Crystal record: LaCoSiP (P4/nmm)

This crystal was built from LaIrSiP (P4/nmm; itself a constructed crystal) by replacing Ir by Co.

We optimised the atoms and lattice with plane-wave r2SCAN, keeping the symmetry. For comparison we relaxed it with the hybrid HSE06, PBEsol and the machine-learned potential PET-OMat-S.

Computing times, on virtual CPUs of a shared AMD EPYC server
Method | k-points | One run
r2SCAN | 10×10×5 | 1.7 min on 1 CPU
PBEsol | 10×10×5 | 55 s on 1 CPU
r2SCAN (second run) | 10×10×5 | 74 s on 1 CPU
HSE06 | 8×8×4 | 1.7 min on 8 CPUs
PET-OMat-S | n/a | under 1 s on 1 CPU
PBEsol+DMFT (w2dynamics) | 8×8×4 | not given
One run is the wall time to compute the 8-atom cell from scratch, at fixed geometry with those k-points, plus any analysis of its bands, orbitals and charges, which differs between methods. DMFT's k-points and times are for primitive cells, which can have fewer atoms, and one run covers its bands and all the iterations of its loop.

r2SCAN tends to overstate a metal's moments. The formation energy's elemental references include orthorhombic P. HSE06 tends to make a metal's bands too wide and its moments too large, so a GGA is often nearer to measurement. The density of states is a broadened average over interpolated bands, and can be 20% or more from the value at the Fermi level itself. The spins were started parallel, and another order may lie lower.

Tetragonal, P4/nmm (No. 129, origin choice 1), with a = 4.123 Å, c = 8.928 Å
Si 2c (0, 1/2, 0.109)
P 2c (0, 1/2, 0.362)
La 2c (1/2, 0, 0.298)
Co 2a (0, 0, 0)

At 0 K, PBEsol finds no imaginary vibration at the zone centre.

Formation energy (eV/atom): r2SCAN gives −0.974, HSE06 gives −0.927, PBEsol gives −0.966, PET-OMat-S gives −0.955
Spin moment per atom (μB): r2SCAN gives 0.13, HSE06 gives 0.15, PBEsol gives 0.08
Volume per atom (Å³): r2SCAN gives 18.97, HSE06 gives 18.87, PBEsol gives 18.21, PET-OMat-S gives 18.83
Bulk modulus (GPa): r2SCAN gives 97, HSE06 gives 96, PBEsol gives 101, PET-OMat-S gives 93
Density of states at E_F (states/eV per atom): r2SCAN gives 0.41, HSE06 gives 0.28, PBEsol gives 0.56
Shear modulus (GPa): r2SCAN gives 54, HSE06 gives 53, PBEsol gives 52, PET-OMat-S gives 52

It has no band gap in r2SCAN. It has none in HSE06 either. Dynamical mean-field theory (PBEsol+DMFT in w2dynamics; U = 7.3 eV and J = 0.88 eV on Co d; a static U of 2 eV on P p; no 4f states) describes the paramagnet at 600 K. Such results depend on U and J, and some true Mott insulators stay metals. The paramagnet is a Fermi liquid. It has a mass enhancement of 1.4 and no large unscreened d moment.